Relaxed surfaces of GaAlN2 (P3m1)

Miller indices refer to the conventional cell with roughly a = 3.1 Å, c = 5.1 Å. A slab's termination, or an adsorbate's site, needn't be the most stable one. Unless it was free, the lattice is the bulk crystal's, which may come from another functional.

A (10-10) slab (6 Al, 6 Ga and 12 N atoms), relaxed in r2SCAN+rVV10 with the first 8 atoms held:
24
Lattice="3.1385 0 0 0 5.085 0 0 0 28.4363" pbc="T T F"
N 0 1.957 12.406
Ga 0 5.084 12.406
Al 1.569 2.531 13.312
N 1.569 4.422 13.312
N 1.569 1.957 15.124
Ga 1.569 5.084 15.124
Al 0 2.531 16.03
N 0 4.422 16.03
N 0 1.925 7.069
Ga 0 0.128 7.2
Al 1.569 2.501 7.815
N 1.569 4.385 7.841
Ga 1.569 0.015 9.714
N 1.569 1.956 9.705
Al 0 2.52 10.584
N 0 4.416 10.584
N 0 1.95 17.84
Ga 0 5.066 17.864
Al 1.569 2.54 18.701
N 1.569 4.422 18.767
N 1.569 1.932 20.554
Ga 1.569 5.051 20.682
Al 0 2.672 21.184
N 0 4.412 21.49

A (11-20) slab (7 Al, 7 Ga and 14 N atoms), relaxed in r2SCAN+rVV10:
28
Lattice="5.085 0 0 0 5.4361 0 0 0 23.3556" pbc="T T F"
N 4.392 3.597 6.913
N 1.906 5.421 7.033
Ga 0.087 5.259 7.136
Al 2.636 3.787 7.184
Al 2.513 0.924 8.508
N 4.403 0.908 8.515
N 1.941 2.721 8.544
Ga 5.069 2.707 8.468
N 1.953 0.016 10.115
Ga 5.079 0.001 10.113
Al 2.524 3.638 10.125
N 4.419 3.619 10.092
Al 2.522 0.917 11.678
N 4.414 0.913 11.678
N 1.948 2.726 11.678
Ga 5.073 2.728 11.678
N 1.953 0.016 13.241
Ga 5.079 0.001 13.242
Al 2.524 3.638 13.231
N 4.419 3.619 13.264
Al 2.513 0.924 14.847
N 4.403 0.908 14.841
N 1.941 2.721 14.812
Ga 5.069 2.707 14.887
Al 2.636 3.787 16.171
Ga 0.087 5.259 16.22
N 1.906 5.421 16.322
N 4.392 3.597 16.442

A (01-13) slab (16 Al, 16 Ga and 32 N atoms), relaxed in r2SCAN+rVV10 with the first 28 atoms held:
64
Lattice="6.2771 0 0 -1.5693 9.6098 0 0 0 24.4046" pbc="T T F"
N 1.569 3.342 10.02
N 4.708 3.342 10.02
Al 0 4.415 10.013
Al 3.139 4.415 10.013
Ga 0 0 10.243
Ga 3.139 0 10.243
N 1.569 0.418 11.285
N 4.708 0.418 11.285
N 0 5.648 11.458
N 3.139 5.648 11.458
Al 1.569 6.721 11.451
Al 4.708 6.721 11.451
Ga 1.569 2.306 11.682
Ga 4.708 2.306 11.682
N 0 2.724 12.723
N 3.139 2.724 12.723
N 1.569 7.955 12.897
N 4.708 7.955 12.897
Al 0 9.027 12.889
Al 3.139 9.027 12.889
Ga 0 4.612 13.12
Ga 3.139 4.612 13.12
N 1.569 5.031 14.161
N 4.708 5.031 14.161
N 1.569 0.651 14.335
N 4.708 0.651 14.335
Al 0 1.724 14.327
Al 3.139 1.724 14.327
N 2.367 3.085 7.028
N 3.912 3.083 7.026
N -0.008 8.442 7.18
N 3.146 8.468 7.185
Al 1.565 9.25 7.373
Al 4.712 9.291 7.353
Ga 1.664 4.729 7.54
Ga 4.615 4.726 7.537
N -0.001 5.318 8.255
N 3.142 5.511 8.419
N 0.003 1.185 8.47
Al 1.66 2.109 8.528
Al 4.618 2.105 8.524
N 3.137 0.991 8.638
Ga 0 7.29 8.709
Ga 3.137 7.369 8.76
N 1.548 7.697 9.815
N 4.728 7.718 9.808
Ga 1.576 6.941 14.579
Ga 4.701 6.939 14.573
N -0.004 7.371 15.605
N 3.142 7.391 15.606
N -0.004 2.981 15.774
N 3.143 2.979 15.773
Al 4.707 4.021 15.809
Al 1.57 4.052 15.802
Ga -0.001 9.23 16.102
Ga 3.139 9.294 16.089
Al -0.004 6.122 16.981
Al 3.142 6.138 16.974
N 3.158 0.084 17.05
N 6.257 0.085 17.052
N 1.572 5.318 17.154
N 4.705 5.292 17.167
Ga 0.372 1.853 17.34
Ga 2.766 1.851 17.339

A (10-10) slab (8 Al, 8 Ga and 16 N atoms), relaxed in r2SCAN+rVV10 with the first 8 atoms held:
32
Lattice="3.1385 0 0 0 5.085 0 0 0 33.8724" pbc="T T F"
N 1.569 1.957 15.124
Ga 1.569 5.084 15.124
Al 0 2.531 16.03
N 0 4.422 16.03
N 0 1.957 17.842
Ga 0 5.084 17.842
Al 1.569 2.531 18.748
N 1.569 4.422 18.748
N 0 1.924 7.075
Ga 0 0.126 7.204
Al 1.569 2.499 7.82
N 1.569 4.384 7.845
Ga 1.569 0.015 9.717
N 1.569 1.956 9.711
Al 0 2.52 10.59
N 0 4.416 10.587
Ga 0 0.003 12.409
N 0 1.956 12.413
Al 1.569 2.529 13.312
N 1.569 4.421 13.309
N 1.569 1.955 20.559
Ga 1.569 5.08 20.566
Al 0 2.532 21.454
N 0 4.421 21.472
N 0 1.951 23.269
Ga 0 5.068 23.304
Al 1.569 2.54 24.13
N 1.569 4.423 24.203
N 1.569 1.934 25.986
Ga 1.569 5.052 26.119
Al 0 2.673 26.616
N 0 4.413 26.925
